Relaxed structures from a DFT study of interstitial C at the 1/2⟨110⟩ edge dislocation in Cu (Fm-3m)

They can include metastable forms and reference structures, such as a clean host or a free molecule. Learned potentials proposed many of the starting structures, and made any amorphous part.

The defect in the dipole's cell (CCu744), relaxed in PBEsol with the first 498 atoms held:
745
Lattice="39.2928 0 0 0.0652 24.6673 2.1821 0 0 8.7284" pbc="T T T"
Cu 5.089 1.185 0.643
Cu 7.713 1.241 0.63
Cu 12.999 1.242 0.629
Cu 15.63 1.194 0.639
Cu 10.354 1.254 0.627
Cu 18.799 7.198 0.646
Cu 36.534 0.855 0.705
Cu 20.872 0.974 0.684
Cu 39.145 0.963 0.687
Cu 2.47 1.083 0.664
Cu 18.251 1.096 0.66
Cu 4.413 7.314 0.707
Cu 16.393 7.328 0.745
Cu 6.801 7.376 0.841
Cu 14.007 7.36 0.882
Cu 9.194 7.347 0.952
Cu 11.606 7.337 0.968
Cu 11.69 3.262 1.247
Cu 1.09 3.043 1.344
Cu 19.637 3.057 1.338
Cu 3.714 3.163 1.313
Cu 6.355 3.248 1.277
Cu 14.358 3.248 1.267
Cu 17.007 3.177 1.303
Cu 9.016 3.266 1.251
Cu 25.071 9.005 1.345
Cu 32.524 8.962 1.328
Cu 35.009 8.998 1.342
Cu 35.184 2.846 1.381
Cu 22.25 2.94 1.364
Cu 37.776 2.931 1.367
Cu 22.6 9.085 1.366
Cu 37.483 9.075 1.36
Cu 0.648 9.191 1.385
Cu 20.147 9.207 1.397
Cu 3.089 9.328 1.43
Cu 17.708 9.346 1.448
Cu 5.526 9.432 1.498
Cu 15.269 9.433 1.52
Cu 0.508 15.44 1.487
Cu 2.964 15.559 1.514
Cu 5.437 15.64 1.531
Cu 15.375 15.643 1.532
Cu 17.848 15.568 1.511
Cu 7.921 15.679 1.546
Cu 12.893 15.679 1.548
Cu 10.399 9.442 1.607
Cu 12.832 9.444 1.587
Cu 7.966 9.455 1.571
Cu 10.407 15.689 1.554
Cu 10.356 5.27 1.825
Cu 13.034 5.269 1.841
Cu 4.961 5.233 1.935
Cu 15.742 5.24 1.909
Cu 7.671 5.276 1.856
Cu 21.044 5.02 2.031
Cu 38.989 5.01 2.039
Cu 2.3 5.124 2.001
Cu 18.425 5.138 1.986
Cu 28.745 4.833 2.072
Cu 31.298 4.831 2.073
Cu 23.625 4.925 2.056
Cu 26.189 4.862 2.068
Cu 33.853 4.858 2.071
Cu 36.414 4.918 2.061
Cu 36.209 11.102 2.103
Cu 21.429 11.22 2.137
Cu 38.665 11.208 2.132
Cu 1.818 11.341 2.164
Cu 18.982 11.357 2.171
Cu 4.266 11.46 2.203
Cu 6.72 11.522 2.248
Cu 16.533 11.468 2.212
Cu 37.963 23.549 2.213
Cu 1.288 23.669 2.191
Cu 19.561 23.681 2.189
Cu 3.9 23.779 2.171
Cu 16.947 23.789 2.17
Cu 6.506 23.856 2.16
Cu 9.114 23.892 2.158
Cu 11.727 23.894 2.159
Cu 14.338 23.862 2.16
Cu 9.175 11.532 2.286
Cu 11.625 11.528 2.291
Cu 14.078 11.518 2.26
Cu 1.626 17.575 2.27
Cu 4.123 17.67 2.273
Cu 6.636 17.729 2.274
Cu 14.188 17.732 2.275
Cu 16.699 17.677 2.273
Cu 9.154 17.755 2.276
Cu 11.671 17.755 2.277
Cu 3.779 1.138 2.835
Cu 6.399 1.22 2.817
Cu 14.316 1.224 2.814
Cu 16.941 1.15 2.831
Cu 9.031 1.251 2.81
Cu 11.678 1.251 2.809
Cu 24.998 6.94 2.784
Cu 27.512 6.899 2.781
Cu 30.03 6.886 2.78
Cu 32.547 6.896 2.782
Cu 35.064 6.934 2.784
Cu 22.495 7.017 2.787
Cu 37.572 7.008 2.784
Cu 0.765 7.115 2.794
Cu 20.02 7.13 2.805
Cu 3.209 7.248 2.841
Cu 37.838 0.906 2.879
Cu 1.16 1.023 2.858
Cu 19.562 1.036 2.854
Cu 17.591 7.269 2.869
Cu 37.408 13.226 2.871
Cu 0.561 13.357 2.907
Cu 3.01 13.484 2.937
Cu 17.794 13.494 2.938
Cu 5.608 7.36 2.953
Cu 15.2 7.36 2.996
Cu 5.47 13.57 2.965
Cu 7.936 13.607 2.993
Cu 10.403 13.612 3.007
Cu 12.869 13.604 2.997
Cu 15.334 13.572 2.97
Cu 0.148 19.567 3.039
Cu 2.738 19.674 3.008
Cu 18.099 19.684 3.009
Cu 5.306 19.753 2.991
Cu 7.864 19.8 2.985
Cu 10.417 19.815 2.985
Cu 12.971 19.803 2.987
Cu 15.529 19.76 2.993
Cu 12.81 7.347 3.118
Cu 7.995 7.365 3.088
Cu 10.399 7.336 3.155
Cu 7.683 3.263 3.444
Cu 10.353 3.264 3.428
Cu 13.026 3.259 3.437
Cu 20.946 2.996 3.534
Cu 39.077 2.984 3.539
Cu 2.4 3.104 3.512
Cu 18.324 3.12 3.504
Cu 5.032 3.214 3.477
Cu 15.685 3.222 3.467
Cu 23.833 9.04 3.537
Cu 33.767 8.975 3.517
Cu 36.248 9.031 3.533
Cu 33.891 2.817 3.567
Cu 23.549 2.892 3.555
Cu 36.479 2.884 3.558
Cu 21.371 9.142 3.562
Cu 38.715 9.129 3.553
Cu 1.87 9.259 3.587
Cu 18.926 9.278 3.602
Cu 4.307 9.389 3.643
Cu 38.58 15.371 3.648
Cu 14.05 9.445 3.74
Cu 16.489 9.4 3.664
Cu 6.747 9.452 3.719
Cu 1.733 15.503 3.684
Cu 19.077 15.513 3.68
Cu 4.199 15.605 3.705
Cu 16.613 15.611 3.704
Cu 6.678 15.664 3.721
Cu 9.164 15.687 3.733
Cu 11.65 15.686 3.735
Cu 14.135 15.665 3.723
Cu 1.356 21.648 3.703
Cu 3.956 21.751 3.683
Cu 6.545 21.821 3.673
Cu 14.296 21.827 3.674
Cu 16.885 21.76 3.683
Cu 9.128 21.856 3.671
Cu 11.711 21.858 3.672
Cu 9.183 9.448 3.778
Cu 11.615 9.441 3.786
Cu 9.018 5.274 4.016
Cu 11.693 5.269 4.009
Cu 17.093 5.196 4.133
Cu 6.315 5.265 4.074
Cu 14.385 5.262 4.051
Cu 24.909 4.889 4.246
Cu 35.132 4.884 4.25
Cu 22.338 4.968 4.228
Cu 37.699 4.961 4.234
Cu 0.993 5.065 4.204
Cu 19.741 5.077 4.194
Cu 3.622 5.183 4.154
Cu 27.468 4.844 4.253
Cu 30.021 4.828 4.255
Cu 32.575 4.841 4.255
Cu 37.438 11.149 4.3
Cu 0.595 11.273 4.329
Cu 20.205 11.288 4.336
Cu 5.203 23.822 4.347
Cu 15.642 23.831 4.346
Cu 7.809 23.879 4.34
Cu 10.42 23.897 4.341
Cu 13.033 23.882 4.341
Cu 3.041 11.406 4.365
Cu 17.758 11.419 4.373
Cu 5.492 11.499 4.407
Cu 15.305 11.501 4.418
Cu 0.389 17.517 4.444
Cu 39.272 23.609 4.384
Cu 2.595 23.727 4.363
Cu 18.253 23.739 4.361
Cu 7.948 11.531 4.452
Cu 10.4 11.53 4.475
Cu 12.851 11.526 4.461
Cu 2.872 17.626 4.455
Cu 17.949 17.636 4.453
Cu 5.379 17.704 4.455
Cu 7.895 17.745 4.457
Cu 12.93 17.747 4.459
Cu 15.445 17.709 4.456
Cu 10.413 17.758 4.459
Cu 20.872 0.974 5.048
Cu 2.47 1.083 5.029
Cu 18.251 1.096 5.024
Cu 5.089 1.185 5.007
Cu 7.713 1.241 4.994
Cu 12.999 1.242 4.993
Cu 15.63 1.194 5.003
Cu 10.354 1.254 4.991
Cu 26.254 6.915 4.964
Cu 28.771 6.889 4.962
Cu 31.288 6.888 4.963
Cu 33.806 6.911 4.966
Cu 23.744 6.974 4.967
Cu 36.32 6.966 4.966
Cu 21.253 7.069 4.975
Cu 38.819 7.058 4.969
Cu 1.993 7.179 4.992
Cu 18.799 7.198 5.011
Cu 36.534 0.855 5.07
Cu 39.145 0.963 5.051
Cu 4.413 7.314 5.071
Cu 16.393 7.328 5.109
Cu 38.631 13.289 5.072
Cu 1.784 13.423 5.105
Cu 19.02 13.436 5.105
Cu 4.239 13.533 5.133
Cu 16.565 13.54 5.136
Cu 6.801 7.376 5.206
Cu 14.007 7.36 5.246
Cu 6.703 13.594 5.162
Cu 9.17 13.612 5.185
Cu 11.636 13.61 5.187
Cu 14.101 13.593 5.167
Cu 1.447 19.623 5.204
Cu 4.023 19.717 5.18
Cu 16.812 19.727 5.182
Cu 6.586 19.781 5.169
Cu 9.141 19.811 5.166
Cu 11.694 19.812 5.167
Cu 14.249 19.785 5.171
Cu 9.194 7.347 5.316
Cu 11.606 7.337 5.332
Cu 6.355 3.248 5.641
Cu 14.358 3.248 5.632
Cu 9.016 3.266 5.615
Cu 11.69 3.262 5.612
Cu 35.184 2.846 5.746
Cu 22.25 2.94 5.728
Cu 37.776 2.931 5.731
Cu 1.09 3.043 5.708
Cu 19.637 3.057 5.702
Cu 3.714 3.163 5.677
Cu 17.007 3.177 5.668
Cu 25.071 9.005 5.709
Cu 32.524 8.962 5.692
Cu 35.009 8.998 5.707
Cu 22.6 9.085 5.73
Cu 37.483 9.075 5.724
Cu 0.648 9.191 5.75
Cu 20.147 9.207 5.761
Cu 3.089 9.328 5.794
Cu 17.708 9.346 5.812
Cu 5.526 9.432 5.862
Cu 15.269 9.433 5.884
Cu 7.966 9.455 5.936
Cu 0.508 15.44 5.851
Cu 2.964 15.559 5.878
Cu 5.437 15.64 5.896
Cu 15.375 15.643 5.896
Cu 17.848 15.568 5.875
Cu 7.921 15.679 5.91
Cu 10.407 15.689 5.918
Cu 12.893 15.679 5.912
Cu 39.343 21.589 5.898
Cu 2.658 21.703 5.874
Cu 18.184 21.713 5.874
Cu 5.251 21.791 5.859
Cu 7.837 21.843 5.854
Cu 13.003 21.847 5.855
Cu 15.589 21.798 5.86
Cu 10.42 21.861 5.854
Cu 10.399 9.442 5.971
Cu 12.832 9.444 5.951
Cu 7.671 5.276 6.22
Cu 10.356 5.27 6.189
Cu 13.034 5.268 6.205
Cu 18.425 5.138 6.35
Cu 4.961 5.233 6.299
Cu 15.742 5.24 6.273
Cu 28.745 4.833 6.436
Cu 31.298 4.831 6.437
Cu 23.625 4.925 6.421
Cu 26.189 4.862 6.432
Cu 33.853 4.858 6.435
Cu 36.414 4.918 6.425
Cu 21.044 5.02 6.395
Cu 38.989 5.01 6.403
Cu 2.3 5.124 6.365
Cu 36.209 11.102 6.468
Cu 21.429 11.22 6.501
Cu 38.665 11.208 6.496
Cu 1.818 11.341 6.528
Cu 18.982 11.357 6.535
Cu 3.9 23.779 6.536
Cu 16.947 23.789 6.534
Cu 6.506 23.856 6.524
Cu 9.114 23.892 6.523
Cu 11.727 23.894 6.523
Cu 14.338 23.862 6.525
Cu 4.266 11.46 6.567
Cu 6.72 11.522 6.612
Cu 9.175 11.532 6.65
Cu 14.078 11.518 6.624
Cu 16.533 11.468 6.577
Cu 1.626 17.575 6.634
Cu 4.123 17.67 6.637
Cu 6.636 17.729 6.638
Cu 14.188 17.732 6.639
Cu 16.699 17.677 6.637
Cu 9.154 17.755 6.641
Cu 11.671 17.755 6.642
Cu 37.963 23.549 6.577
Cu 1.288 23.669 6.555
Cu 19.561 23.681 6.553
Cu 11.625 11.528 6.655
Cu 24.998 6.94 7.148
Cu 27.512 6.899 7.145
Cu 30.03 6.886 7.144
Cu 32.547 6.896 7.146
Cu 35.064 6.934 7.148
Cu 37.572 7.008 7.148
Cu 37.838 0.906 7.243
Cu 1.16 1.023 7.222
Cu 19.562 1.036 7.218
Cu 3.779 1.138 7.199
Cu 6.399 1.22 7.181
Cu 14.316 1.224 7.178
Cu 16.941 1.15 7.195
Cu 9.031 1.251 7.173
Cu 11.678 1.251 7.173
Cu 22.495 7.017 7.151
Cu 0.765 7.115 7.157
Cu 20.02 7.13 7.168
Cu 3.209 7.248 7.204
Cu 17.591 7.269 7.233
Cu 37.408 13.226 7.235
Cu 5.608 7.36 7.316
Cu 0.561 13.357 7.271
Cu 3.01 13.484 7.302
Cu 17.794 13.494 7.303
Cu 5.47 13.57 7.33
Cu 15.334 13.572 7.334
Cu 7.864 19.8 7.349
Cu 10.417 19.815 7.349
Cu 15.2 7.36 7.36
Cu 7.936 13.607 7.357
Cu 10.403 13.612 7.371
Cu 12.869 13.604 7.362
Cu 0.148 19.567 7.403
Cu 2.738 19.674 7.372
Cu 18.099 19.684 7.374
Cu 5.306 19.753 7.355
Cu 12.971 19.803 7.351
Cu 15.529 19.76 7.357
Cu 10.399 7.336 7.519
Cu 12.809 7.347 7.482
Cu 7.995 7.365 7.452
Cu 5.032 3.214 7.841
Cu 15.685 3.222 7.83
Cu 7.683 3.263 7.808
Cu 10.353 3.264 7.792
Cu 13.026 3.259 7.801
Cu 33.891 2.817 7.931
Cu 23.549 2.892 7.919
Cu 36.479 2.884 7.921
Cu 20.946 2.996 7.898
Cu 39.077 2.984 7.902
Cu 2.4 3.104 7.875
Cu 18.324 3.12 7.868
Cu 23.833 9.04 7.901
Cu 33.767 8.975 7.881
Cu 36.248 9.031 7.896
Cu 21.371 9.142 7.926
Cu 38.715 9.129 7.917
Cu 1.87 9.259 7.951
Cu 18.926 9.278 7.965
Cu 4.307 9.389 8.007
Cu 16.489 9.4 8.028
Cu 38.58 15.371 8.013
Cu 1.733 15.503 8.049
Cu 19.077 15.513 8.045
Cu 3.956 21.751 8.048
Cu 6.545 21.821 8.037
Cu 14.296 21.827 8.038
Cu 16.885 21.76 8.048
Cu 9.128 21.856 8.036
Cu 11.711 21.858 8.036
Cu 9.183 9.448 8.142
Cu 14.05 9.445 8.104
Cu 6.747 9.452 8.083
Cu 4.199 15.605 8.07
Cu 16.613 15.611 8.069
Cu 6.678 15.664 8.086
Cu 9.164 15.687 8.098
Cu 11.65 15.686 8.099
Cu 14.135 15.665 8.088
Cu 1.356 21.648 8.067
Cu 11.615 9.441 8.15
Cu 6.315 5.265 8.438
Cu 9.018 5.274 8.38
Cu 11.693 5.269 8.373
Cu 14.385 5.262 8.414
Cu 3.622 5.183 8.518
Cu 17.093 5.196 8.497
Cu 27.468 4.844 8.616
Cu 30.021 4.828 8.618
Cu 32.575 4.841 8.619
Cu 24.909 4.889 8.609
Cu 35.132 4.884 8.613
Cu 22.338 4.968 8.592
Cu 37.699 4.961 8.597
Cu 0.993 5.065 8.568
Cu 19.741 5.077 8.558
Cu 37.438 11.149 8.663
Cu 0.595 11.273 8.693
Cu 20.205 11.288 8.699
Cu 3.041 11.406 8.729
Cu 17.758 11.419 8.737
Cu 39.272 23.609 8.749
Cu 2.595 23.727 8.727
Cu 18.253 23.739 8.725
Cu 5.203 23.822 8.711
Cu 15.642 23.831 8.711
Cu 7.809 23.879 8.705
Cu 10.42 23.897 8.706
Cu 13.033 23.882 8.706
Cu 5.492 11.499 8.771
Cu 7.948 11.531 8.816
Cu 10.4 11.53 8.839
Cu 12.851 11.526 8.825
Cu 15.305 11.501 8.782
Cu 0.389 17.517 8.809
Cu 2.872 17.626 8.82
Cu 17.949 17.636 8.818
Cu 5.379 17.704 8.82
Cu 7.895 17.745 8.822
Cu 12.93 17.747 8.823
Cu 15.445 17.709 8.821
Cu 10.413 17.758 8.824
Cu 26.254 6.915 9.328
Cu 28.771 6.889 9.326
Cu 31.288 6.888 9.327
Cu 33.806 6.911 9.329
Cu 23.744 6.974 9.331
Cu 36.32 6.966 9.33
Cu 21.253 7.069 9.338
Cu 38.819 7.058 9.332
Cu 1.993 7.179 9.356
Cu 38.631 13.289 9.437
Cu 1.784 13.423 9.47
Cu 19.02 13.436 9.47
Cu 4.239 13.533 9.498
Cu 16.565 13.54 9.501
Cu 6.703 13.594 9.527
Cu 9.17 13.612 9.549
Cu 14.101 13.593 9.532
Cu 4.023 19.717 9.545
Cu 16.812 19.727 9.546
Cu 6.586 19.781 9.534
Cu 9.141 19.811 9.531
Cu 11.694 19.812 9.532
Cu 14.249 19.785 9.536
Cu 11.636 13.61 9.552
Cu 1.447 19.623 9.568
Cu 2.658 21.703 10.239
Cu 18.184 21.713 10.239
Cu 5.251 21.791 10.224
Cu 7.837 21.843 10.218
Cu 13.003 21.847 10.22
Cu 15.589 21.798 10.224
Cu 10.42 21.861 10.219
Cu 39.343 21.589 10.263
Cu 28.707 0.749 0.707
Cu 31.318 0.749 0.71
Cu 26.097 0.789 0.707
Cu 33.926 0.783 0.712
Cu 23.488 0.866 0.7
Cu 27.552 8.962 1.33
Cu 30.038 8.951 1.323
Cu 27.434 2.801 1.381
Cu 30.015 2.783 1.383
Cu 32.597 2.798 1.384
Cu 24.847 2.854 1.377
Cu 25.171 15.207 1.363
Cu 34.926 15.204 1.375
Cu 22.739 15.313 1.432
Cu 37.362 15.304 1.441
Cu 20.301 15.449 1.48
Cu 28.847 17.293 1.908
Cu 31.266 17.288 1.924
Cu 26.438 17.268 1.998
Cu 33.657 17.261 2.037
Cu 26.345 11.047 2.078
Cu 28.812 11.025 2.058
Cu 31.278 11.027 2.056
Cu 33.746 11.044 2.076
Cu 23.88 11.108 2.105
Cu 24.056 17.33 2.146
Cu 36.043 17.32 2.166
Cu 21.645 17.46 2.233
Cu 38.458 17.451 2.245
Cu 27.428 23.405 2.226
Cu 30.079 23.386 2.232
Cu 32.72 23.4 2.236
Cu 24.801 23.461 2.223
Cu 35.349 23.455 2.236
Cu 22.177 23.564 2.212
Cu 19.189 17.584 2.265
Cu 25.136 13.137 2.825
Cu 27.596 13.099 2.792
Cu 30.052 13.099 2.774
Cu 32.504 13.107 2.787
Cu 34.959 13.135 2.829
Cu 30.01 0.746 2.889
Cu 24.791 0.827 2.888
Cu 27.403 0.766 2.889
Cu 32.625 0.768 2.895
Cu 35.231 0.817 2.892
Cu 22.18 0.919 2.875
Cu 22.687 13.235 2.868
Cu 20.243 13.369 2.907
Cu 20.679 19.578 3.037
Cu 25.942 19.387 3.113
Cu 23.295 19.461 3.082
Cu 36.822 19.451 3.089
Cu 28.717 19.419 3.181
Cu 31.482 19.375 3.186
Cu 34.149 19.374 3.165
Cu 26.309 8.976 3.518
Cu 28.795 8.951 3.506
Cu 31.282 8.951 3.505
Cu 26.382 15.173 3.51
Cu 28.838 15.163 3.469
Cu 31.276 15.19 3.468
Cu 33.712 15.183 3.52
Cu 26.142 2.823 3.563
Cu 28.725 2.787 3.566
Cu 31.305 2.786 3.567
Cu 36.146 15.245 3.593
Cu 23.949 15.251 3.582
Cu 21.519 15.381 3.642
Cu 22.094 21.542 3.73
Cu 38.038 21.53 3.733
Cu 19.483 21.661 3.703
Cu 24.72 21.441 3.755
Cu 27.352 21.404 3.764
Cu 30.115 21.393 3.788
Cu 32.77 21.385 3.79
Cu 35.413 21.427 3.767
Cu 27.592 17.2 4.115
Cu 30.082 17.276 4.083
Cu 27.577 11.024 4.249
Cu 30.046 11.016 4.236
Cu 32.512 11.031 4.246
Cu 32.473 17.276 4.16
Cu 25.112 11.071 4.274
Cu 34.978 11.067 4.272
Cu 22.654 11.161 4.303
Cu 25.23 17.287 4.268
Cu 34.853 17.277 4.287
Cu 22.848 17.393 4.382
Cu 37.247 17.383 4.396
Cu 20.42 17.526 4.437
Cu 26.105 23.438 4.414
Cu 28.75 23.387 4.408
Cu 31.409 23.401 4.423
Cu 34.038 23.425 4.422
Cu 23.486 23.511 4.402
Cu 36.657 23.499 4.407
Cu 20.867 23.623 4.383
C 28.776 18.489 4.881
Cu 26.367 13.108 4.989
Cu 28.824 13.083 4.959
Cu 31.277 13.097 4.956
Cu 33.73 13.116 4.989
Cu 23.914 13.183 5.03
Cu 36.184 13.174 5.034
Cu 28.707 0.746 5.072
Cu 31.313 0.746 5.073
Cu 26.101 0.785 5.07
Cu 33.934 0.794 5.081
Cu 23.483 0.872 5.067
Cu 21.466 13.301 5.071
Cu 21.979 19.523 5.241
Cu 38.141 19.508 5.242
Cu 19.383 19.635 5.203
Cu 24.609 19.425 5.299
Cu 35.495 19.406 5.309
Cu 27.176 19.409 5.36
Cu 32.835 19.376 5.38
Cu 30.298 19.44 5.451
Cu 30.058 15.161 5.645
Cu 27.435 2.799 5.746
Cu 30.015 2.78 5.748
Cu 32.595 2.796 5.748
Cu 24.849 2.852 5.741
Cu 30.038 8.948 5.688
Cu 27.552 8.959 5.695
Cu 27.614 15.15 5.673
Cu 25.176 15.209 5.729
Cu 32.489 15.181 5.669
Cu 34.927 15.205 5.739
Cu 22.74 15.314 5.797
Cu 37.362 15.304 5.806
Cu 20.301 15.45 5.845
Cu 28.726 21.359 5.945
Cu 23.393 21.495 5.93
Cu 36.731 21.474 5.932
Cu 20.783 21.604 5.899
Cu 26.013 21.432 5.966
Cu 31.492 21.423 6.002
Cu 34.112 21.408 5.968
Cu 28.854 17.222 6.341
Cu 31.284 17.272 6.32
Cu 26.345 11.045 6.444
Cu 28.811 11.019 6.424
Cu 31.277 11.024 6.421
Cu 33.745 11.044 6.44
Cu 26.433 17.251 6.402
Cu 33.664 17.265 6.402
Cu 23.882 11.11 6.47
Cu 24.055 17.334 6.511
Cu 36.045 17.321 6.531
Cu 21.646 17.462 6.599
Cu 38.458 17.451 6.609
Cu 19.19 17.585 6.63
Cu 27.434 23.397 6.587
Cu 30.07 23.379 6.589
Cu 32.744 23.426 6.615
Cu 24.786 23.477 6.597
Cu 35.356 23.461 6.601
Cu 22.172 23.569 6.577
Cu 30.048 13.097 7.138
Cu 24.795 0.821 7.249
Cu 22.178 0.92 7.241
Cu 25.142 13.142 7.192
Cu 27.597 13.1 7.157
Cu 32.501 13.105 7.152
Cu 34.957 13.136 7.193
Cu 22.69 13.237 7.233
Cu 30.012 0.741 7.255
Cu 27.403 0.762 7.253
Cu 32.621 0.76 7.256
Cu 35.233 0.818 7.26
Cu 20.244 13.37 7.271
Cu 20.677 19.58 7.402
Cu 25.983 19.388 7.543
Cu 34.149 19.377 7.535
Cu 23.298 19.466 7.452
Cu 36.824 19.452 7.454
Cu 28.73 19.36 7.569
Cu 31.475 19.371 7.623
Cu 28.836 15.184 7.842
Cu 31.267 15.185 7.835
Cu 26.142 2.821 7.926
Cu 28.725 2.786 7.928
Cu 31.306 2.785 7.93
Cu 26.31 8.978 7.884
Cu 28.794 8.952 7.873
Cu 31.281 8.953 7.871
Cu 26.4 15.186 7.883
Cu 33.706 15.183 7.883
Cu 23.958 15.254 7.945
Cu 36.144 15.245 7.957
Cu 21.523 15.382 8.005
Cu 24.714 21.442 8.128
Cu 27.396 21.376 8.126
Cu 30.077 21.365 8.135
Cu 35.418 21.429 8.133
Cu 22.091 21.544 8.096
Cu 38.039 21.53 8.098
Cu 19.482 21.661 8.069
Cu 32.785 21.391 8.169
Cu 27.643 17.277 8.517
Cu 30.063 17.297 8.474
Cu 32.47 17.267 8.526
Cu 27.578 11.033 8.615
Cu 30.044 11.024 8.602
Cu 32.511 11.032 8.611
Cu 25.113 11.074 8.639
Cu 34.978 11.066 8.635
Cu 25.251 17.283 8.626
Cu 22.653 11.159 8.666
Cu 34.851 17.276 8.652
Cu 22.858 17.392 8.745
Cu 20.865 23.624 8.749
Cu 37.246 17.383 8.76
Cu 20.424 17.526 8.801
Cu 26.117 23.421 8.77
Cu 28.753 23.384 8.776
Cu 31.397 23.383 8.776
Cu 34.046 23.429 8.791
Cu 23.482 23.513 8.77
Cu 36.66 23.5 8.774
Cu 28.823 13.107 9.326
Cu 31.274 13.106 9.322
Cu 26.37 13.121 9.355
Cu 33.73 13.113 9.353
Cu 23.912 13.18 9.393
Cu 36.184 13.174 9.397
Cu 21.465 13.301 9.434
Cu 21.982 19.52 9.603
Cu 38.141 19.508 9.607
Cu 19.384 19.634 9.568
Cu 24.631 19.412 9.66
Cu 27.376 19.375 9.731
Cu 35.491 19.405 9.672
Cu 30.075 19.373 9.764
Cu 32.8 19.364 9.75
Cu 27.616 15.184 10.043
Cu 30.054 15.19 10.017
Cu 32.49 15.178 10.033
Cu 26.054 21.398 10.298
Cu 28.735 21.381 10.328
Cu 31.423 21.373 10.326
Cu 34.096 21.396 10.332
Cu 23.405 21.484 10.291
Cu 36.728 21.473 10.297
Cu 20.786 21.602 10.263
